Relaxed structures from a DFT study of Ru(cyclo[CCHCHCHCHCH])(tmm) adsorbed on Ru(0001)

They can include metastable forms and reference structures, such as a clean host or a free molecule. Learned potentials proposed many of the starting structures, and made any amorphous part.

A slab (C10H11Ru101), relaxed in rev-vdW-DF2 with the first 50 atoms held:
122
Lattice="13.5531 0 0 -6.7765 11.7373 0 0 0 22.5" pbc="T T F"
Ru 0 1.565 6
Ru 2.711 1.565 6
Ru 5.421 1.565 6
Ru 8.132 1.565 6
Ru 10.842 1.565 6
Ru -1.355 3.912 6
Ru 1.355 3.912 6
Ru 4.066 3.912 6
Ru 6.777 3.912 6
Ru 9.487 3.912 6
Ru -2.711 6.26 6
Ru 0 6.26 6
Ru 2.711 6.26 6
Ru 5.421 6.26 6
Ru 8.132 6.26 6
Ru -4.066 8.607 6
Ru -1.355 8.607 6
Ru 1.355 8.607 6
Ru 4.066 8.607 6
Ru 6.776 8.607 6
Ru -5.421 10.955 6
Ru -2.711 10.955 6
Ru 0 10.955 6
Ru 2.711 10.955 6
Ru 5.421 10.955 6
Ru 1.355 0.782 8.138
Ru 4.066 0.782 8.138
Ru 6.777 0.782 8.138
Ru 9.487 0.782 8.138
Ru 12.198 0.782 8.138
Ru 0 3.13 8.138
Ru 2.711 3.13 8.138
Ru 5.421 3.13 8.138
Ru 8.132 3.13 8.138
Ru 10.843 3.13 8.138
Ru -1.355 5.477 8.138
Ru 1.355 5.477 8.138
Ru 4.066 5.477 8.138
Ru 6.777 5.477 8.138
Ru 9.487 5.477 8.138
Ru -2.711 7.825 8.138
Ru 0 7.825 8.138
Ru 2.711 7.825 8.138
Ru 5.421 7.825 8.138
Ru 8.132 7.825 8.138
Ru -4.066 10.172 8.138
Ru -1.355 10.172 8.138
Ru 1.355 10.172 8.138
Ru 4.066 10.172 8.138
Ru 6.777 10.172 8.138
Ru 0.008 1.563 10.269
Ru 2.725 1.574 10.271
Ru 5.428 1.558 10.276
Ru 8.143 1.568 10.274
Ru 10.845 1.569 10.279
Ru -1.363 3.914 10.273
Ru 1.347 3.923 10.254
Ru 4.051 3.916 10.288
Ru 6.783 3.918 10.271
Ru 9.493 3.919 10.271
Ru -2.706 6.26 10.279
Ru 0.003 6.265 10.272
Ru 2.71 6.264 10.279
Ru 5.425 6.266 10.281
Ru 8.138 6.262 10.281
Ru -4.072 8.602 10.26
Ru -1.352 8.607 10.265
Ru 1.355 8.607 10.28
Ru 4.066 8.609 10.261
Ru 6.781 8.612 10.263
Ru -2.716 10.937 10.255
Ru -5.418 10.963 10.291
Ru 0.004 10.958 10.28
Ru 2.707 10.956 10.272
Ru 5.418 10.959 10.258
Ru 9.527 0.758 12.336
Ru 12.178 0.804 12.322
Ru 10.846 3.135 12.335
Ru -0.027 3.16 12.327
Ru -1.35 5.481 12.336
Ru 1.353 5.468 12.338
Ru 9.516 5.492 12.336
Ru -2.678 7.809 12.327
Ru 0 7.829 12.344
Ru 2.72 7.831 12.337
Ru 5.393 7.85 12.323
Ru 8.147 7.791 12.325
Ru -1.339 10.166 12.33
Ru 1.356 10.173 12.339
Ru 4.027 10.159 12.323
Ru 4.202 0.696 12.357
Ru 1.327 0.783 12.43
Ru 6.832 0.76 12.363
Ru 5.435 3.15 12.438
Ru 8.169 3.096 12.368
Ru 2.651 3.267 12.388
Ru 4.062 5.524 12.361
Ru 6.772 5.529 12.365
Ru -4.065 10.153 12.432
Ru 6.729 10.171 12.417
Ru 3.302 1.83 14.209
C 6.881 2.512 14.182
C 5.62 4.657 14.178
H 6.602 5.222 14.343
H 7.855 3.089 14.358
C 2.025 0.326 14.501
C 0.593 0.451 14.544
H 6.978 1.513 14.648
C 5.701 3.264 14.621
H 4.794 5.23 14.64
C -4.972 9.559 14.555
C 7.132 9.692 14.554
C -4.147 10.722 14.565
C 6.537 10.989 14.559
H 0.143 1.38 14.899
H -4.548 8.608 14.893
H 6.542 8.842 14.903
H 5.503 11.085 14.9
H -3.133 10.633 14.964
C 4.702 2.68 15.519
H 5.09 1.841 16.119
H 4.17 3.418 16.139

A slab (C10H11Ru101), relaxed in rev-vdW-DF2 with the first 50 atoms held:
122
Lattice="13.5531 0 0 -6.7765 11.7373 0 0 0 22.5" pbc="T T F"
Ru 0 1.565 6
Ru 2.711 1.565 6
Ru 5.421 1.565 6
Ru 8.132 1.565 6
Ru 10.842 1.565 6
Ru -1.355 3.912 6
Ru 1.355 3.912 6
Ru 4.066 3.912 6
Ru 6.777 3.912 6
Ru 9.487 3.912 6
Ru -2.711 6.26 6
Ru 0 6.26 6
Ru 2.711 6.26 6
Ru 5.421 6.26 6
Ru 8.132 6.26 6
Ru -4.066 8.607 6
Ru -1.355 8.607 6
Ru 1.355 8.607 6
Ru 4.066 8.607 6
Ru 6.776 8.607 6
Ru -5.421 10.955 6
Ru -2.711 10.955 6
Ru 0 10.955 6
Ru 2.711 10.955 6
Ru 5.421 10.955 6
Ru 1.355 0.782 8.138
Ru 4.066 0.782 8.138
Ru 6.777 0.782 8.138
Ru 9.487 0.782 8.138
Ru 12.198 0.782 8.138
Ru 0 3.13 8.138
Ru 2.711 3.13 8.138
Ru 5.421 3.13 8.138
Ru 8.132 3.13 8.138
Ru 10.843 3.13 8.138
Ru -1.355 5.477 8.138
Ru 1.355 5.477 8.138
Ru 4.066 5.477 8.138
Ru 6.777 5.477 8.138
Ru 9.487 5.477 8.138
Ru -2.711 7.825 8.138
Ru 0 7.825 8.138
Ru 2.711 7.825 8.138
Ru 5.421 7.825 8.138
Ru 8.132 7.825 8.138
Ru -4.066 10.172 8.138
Ru -1.355 10.172 8.138
Ru 1.355 10.172 8.138
Ru 4.066 10.172 8.138
Ru 6.777 10.172 8.138
Ru 5.402 1.574 10.248
Ru 10.857 1.574 10.243
Ru 1.355 8.587 10.248
Ru 0.002 1.57 10.272
Ru 2.708 1.563 10.28
Ru 8.11 1.57 10.286
Ru -1.35 3.912 10.272
Ru 1.363 3.917 10.287
Ru 4.069 3.922 10.27
Ru 6.777 3.917 10.277
Ru 9.493 3.918 10.287
Ru -2.71 6.256 10.265
Ru -0.002 6.26 10.281
Ru 2.72 6.258 10.27
Ru 5.421 6.261 10.279
Ru 8.136 6.261 10.273
Ru -4.065 8.608 10.278
Ru -1.343 8.62 10.261
Ru 4.07 8.607 10.277
Ru 6.779 8.609 10.273
Ru 2.707 10.932 10.285
Ru -5.426 10.958 10.264
Ru -2.694 10.958 10.26
Ru 0.003 10.957 10.271
Ru 5.428 10.956 10.286
Ru 1.357 0.793 12.326
Ru 9.482 0.777 12.346
Ru 2.72 3.121 12.334
Ru 5.43 3.122 12.332
Ru 0.054 3.16 12.343
Ru -1.344 5.474 12.327
Ru 1.356 5.487 12.335
Ru 4.073 5.479 12.344
Ru 6.787 5.483 12.335
Ru 9.489 5.524 12.331
Ru 2.709 7.834 12.334
Ru 5.432 7.828 12.338
Ru 8.12 7.816 12.334
Ru 6.819 10.149 12.332
Ru 4.056 0.817 12.353
Ru 12.225 0.768 12.385
Ru 6.746 0.914 12.398
Ru 8.097 3.173 12.356
Ru 10.845 3.156 12.384
Ru -2.708 7.791 12.368
Ru 0.029 7.796 12.351
Ru 1.457 10.078 12.398
Ru 4.089 10.12 12.36
Ru -4.097 10.191 12.366
Ru -1.353 10.171 12.494
C -1.519 8.659 14.171
C -2.754 10.802 14.165
H -2.495 8.079 14.336
H -3.745 10.248 14.334
Ru 0.81 11.421 14.262
C 10.639 0.023 14.394
C 9.351 0.703 14.447
C 9.411 2.159 14.395
C 11.901 0.729 14.542
C 11.893 2.163 14.549
C 10.657 2.893 14.541
H 3.935 0.084 14.595
H 8.484 2.715 14.627
H -0.681 8.074 14.603
H 3.877 10.679 14.625
C -1.595 10.043 14.65
H -0.75 2.686 14.862
H 12.751 0.2 14.979
H 10.63 3.894 14.977
C -0.605 10.615 15.566
H -0.085 9.864 16.182
H -0.992 11.45 16.171

A slab (C10H11Ru101), relaxed in rev-vdW-DF2 with the first 50 atoms held:
122
Lattice="13.5531 0 0 -6.7765 11.7373 0 0 0 22.5" pbc="T T F"
Ru 0 1.565 6
Ru 2.711 1.565 6
Ru 5.421 1.565 6
Ru 8.132 1.565 6
Ru 10.842 1.565 6
Ru -1.355 3.912 6
Ru 1.355 3.912 6
Ru 4.066 3.912 6
Ru 6.777 3.912 6
Ru 9.487 3.912 6
Ru -2.711 6.26 6
Ru 0 6.26 6
Ru 2.711 6.26 6
Ru 5.421 6.26 6
Ru 8.132 6.26 6
Ru -4.066 8.607 6
Ru -1.355 8.607 6
Ru 1.355 8.607 6
Ru 4.066 8.607 6
Ru 6.776 8.607 6
Ru -5.421 10.955 6
Ru -2.711 10.955 6
Ru 0 10.955 6
Ru 2.711 10.955 6
Ru 5.421 10.955 6
Ru 1.355 0.782 8.138
Ru 4.066 0.782 8.138
Ru 6.777 0.782 8.138
Ru 9.487 0.782 8.138
Ru 12.198 0.782 8.138
Ru 0 3.13 8.138
Ru 2.711 3.13 8.138
Ru 5.421 3.13 8.138
Ru 8.132 3.13 8.138
Ru 10.843 3.13 8.138
Ru -1.355 5.477 8.138
Ru 1.355 5.477 8.138
Ru 4.066 5.477 8.138
Ru 6.777 5.477 8.138
Ru 9.487 5.477 8.138
Ru -2.711 7.825 8.138
Ru 0 7.825 8.138
Ru 2.711 7.825 8.138
Ru 5.421 7.825 8.138
Ru 8.132 7.825 8.138
Ru -4.066 10.172 8.138
Ru -1.355 10.172 8.138
Ru 1.355 10.172 8.138
Ru 4.066 10.172 8.138
Ru 6.777 10.172 8.138
Ru 8.144 6.277 10.242
Ru -0.001 1.564 10.276
Ru 2.706 1.565 10.272
Ru 5.424 1.555 10.265
Ru 8.129 1.575 10.294
Ru 10.841 1.569 10.26
Ru -1.362 3.912 10.28
Ru 1.345 3.916 10.27
Ru 4.061 3.916 10.287
Ru 6.768 3.917 10.271
Ru 9.479 3.907 10.269
Ru -2.704 6.262 10.271
Ru 0.002 6.262 10.276
Ru 2.717 6.26 10.271
Ru 5.429 6.256 10.274
Ru -4.066 8.611 10.275
Ru -1.362 8.607 10.276
Ru 1.346 8.616 10.286
Ru 4.069 8.607 10.277
Ru 6.78 8.613 10.261
Ru -5.418 10.957 10.28
Ru -2.713 10.96 10.264
Ru 0.007 10.951 10.261
Ru 2.709 10.96 10.268
Ru 5.419 10.955 10.262
Ru 1.349 0.783 12.341
Ru 4.042 0.785 12.331
Ru 12.23 0.764 12.326
Ru -0.014 3.125 12.34
Ru 2.666 3.111 12.34
Ru 10.865 3.149 12.324
Ru -1.357 5.479 12.337
Ru 1.321 5.452 12.327
Ru 9.52 5.503 12.325
Ru -2.713 7.824 12.338
Ru -0.032 7.831 12.334
Ru 8.15 7.815 12.326
Ru -4.061 10.175 12.341
Ru -1.389 10.156 12.325
Ru 1.342 10.151 12.324
Ru 4.084 10.185 12.319
Ru 6.785 10.195 12.33
Ru 6.768 0.756 12.43
Ru 9.531 0.776 12.435
Ru 5.264 3.069 12.36
Ru 8.161 3.126 12.444
Ru 6.834 5.594 12.358
Ru 2.682 7.826 12.359
Ru 5.449 7.851 12.377
Ru 4.029 5.516 12.479
Ru 6.215 4.236 14.213
C 3.173 6.512 14.27
H 2.712 7.566 14.297
C 7.418 2.651 14.481
C 5.298 7.792 14.533
C 7.587 0.147 14.557
C 9.04 0.251 14.561
C 6.786 1.327 14.56
C 9.663 1.534 14.583
C 8.854 2.748 14.555
C 4.548 6.548 14.729
H 2.483 5.839 14.797
H 4.715 8.686 14.809
H 5.764 1.264 14.942
H 10.692 1.609 14.943
H 9.316 3.667 14.922
H 0.366 10.944 14.898
H 2.831 11.124 14.913
H 6.284 7.801 15.01
C 5.105 5.453 15.515
H 4.348 4.777 15.944
H 5.858 5.78 16.251

A slab (C10H11Ru101), relaxed in rev-vdW-DF2 with the first 50 atoms held:
122
Lattice="13.5531 0 0 -6.7765 11.7373 0 0 0 22.5" pbc="T T F"
Ru 0 1.565 6
Ru 2.711 1.565 6
Ru 5.421 1.565 6
Ru 8.132 1.565 6
Ru 10.842 1.565 6
Ru -1.355 3.912 6
Ru 1.355 3.912 6
Ru 4.066 3.912 6
Ru 6.777 3.912 6
Ru 9.487 3.912 6
Ru -2.711 6.26 6
Ru 0 6.26 6
Ru 2.711 6.26 6
Ru 5.421 6.26 6
Ru 8.132 6.26 6
Ru -4.066 8.607 6
Ru -1.355 8.607 6
Ru 1.355 8.607 6
Ru 4.066 8.607 6
Ru 6.776 8.607 6
Ru -5.421 10.955 6
Ru -2.711 10.955 6
Ru 0 10.955 6
Ru 2.711 10.955 6
Ru 5.421 10.955 6
Ru 1.355 0.782 8.138
Ru 4.066 0.782 8.138
Ru 6.777 0.782 8.138
Ru 9.487 0.782 8.138
Ru 12.198 0.782 8.138
Ru 0 3.13 8.138
Ru 2.711 3.13 8.138
Ru 5.421 3.13 8.138
Ru 8.132 3.13 8.138
Ru 10.843 3.13 8.138
Ru -1.355 5.477 8.138
Ru 1.355 5.477 8.138
Ru 4.066 5.477 8.138
Ru 6.777 5.477 8.138
Ru 9.487 5.477 8.138
Ru -2.711 7.825 8.138
Ru 0 7.825 8.138
Ru 2.711 7.825 8.138
Ru 5.421 7.825 8.138
Ru 8.132 7.825 8.138
Ru -4.066 10.172 8.138
Ru -1.355 10.172 8.138
Ru 1.355 10.172 8.138
Ru 4.066 10.172 8.138
Ru 6.777 10.172 8.138
Ru 5.416 1.53 10.229
Ru 0.001 1.572 10.279
Ru 2.705 1.567 10.273
Ru 8.137 1.573 10.277
Ru 10.834 1.568 10.259
Ru -1.359 3.911 10.281
Ru 1.351 3.916 10.274
Ru 4.06 3.902 10.267
Ru 6.769 3.918 10.288
Ru 9.48 3.908 10.274
Ru 2.725 6.25 10.278
Ru -2.704 6.262 10.273
Ru 0.004 6.264 10.285
Ru 5.432 6.261 10.286
Ru 8.145 6.277 10.252
Ru -4.069 8.615 10.264
Ru -1.359 8.614 10.276
Ru 1.356 8.601 10.283
Ru 4.059 8.611 10.284
Ru 6.773 8.614 10.269
Ru -2.716 10.947 10.27
Ru 0.006 10.945 10.267
Ru -5.42 10.953 10.281
Ru 2.709 10.964 10.276
Ru 5.417 10.956 10.274
Ru 1.339 0.744 12.332
Ru 4.075 0.748 12.324
Ru 6.742 0.754 12.315
Ru 12.22 0.765 12.321
Ru 5.328 2.993 12.315
Ru -0.01 3.109 12.331
Ru -1.378 5.512 12.322
Ru 9.501 5.532 12.317
Ru -2.717 7.832 12.336
Ru 2.718 7.848 12.331
Ru 8.133 7.829 12.333
Ru -0.034 7.858 12.335
Ru 5.432 7.888 12.346
Ru 1.346 10.15 12.332
Ru -4.068 10.171 12.343
Ru -1.355 10.18 12.339
Ru 4.071 10.169 12.335
Ru 6.765 10.186 12.342
Ru 9.452 0.777 12.382
Ru 10.844 3.144 12.376
Ru 8.119 3.174 12.42
Ru 1.313 5.526 12.44
Ru 6.807 5.647 12.364
Ru 2.679 3.081 12.451
Ru 4.1 5.498 12.506
Ru 6.04 4.221 14.152
C 9.196 1.016 14.522
C 9.349 2.461 14.515
C 10.685 3.039 14.531
C 4.063 4.597 14.532
C 1.142 4.811 14.543
C 3.207 3.4 14.576
C 1.782 3.499 14.551
C 3.413 5.887 14.587
C 1.953 5.987 14.577
C 8.191 3.361 14.656
H 8.217 0.65 14.862
H 11.466 2.363 14.904
H 1.196 2.648 14.912
H 0.114 4.876 14.908
H 1.504 6.914 14.944
H 10.028 0.462 14.976
H 3.646 2.474 14.955
H 10.756 4.045 14.96
H 3.965 6.748 14.972
H 8.497 4.339 15.056
H 7.398 2.875 15.285
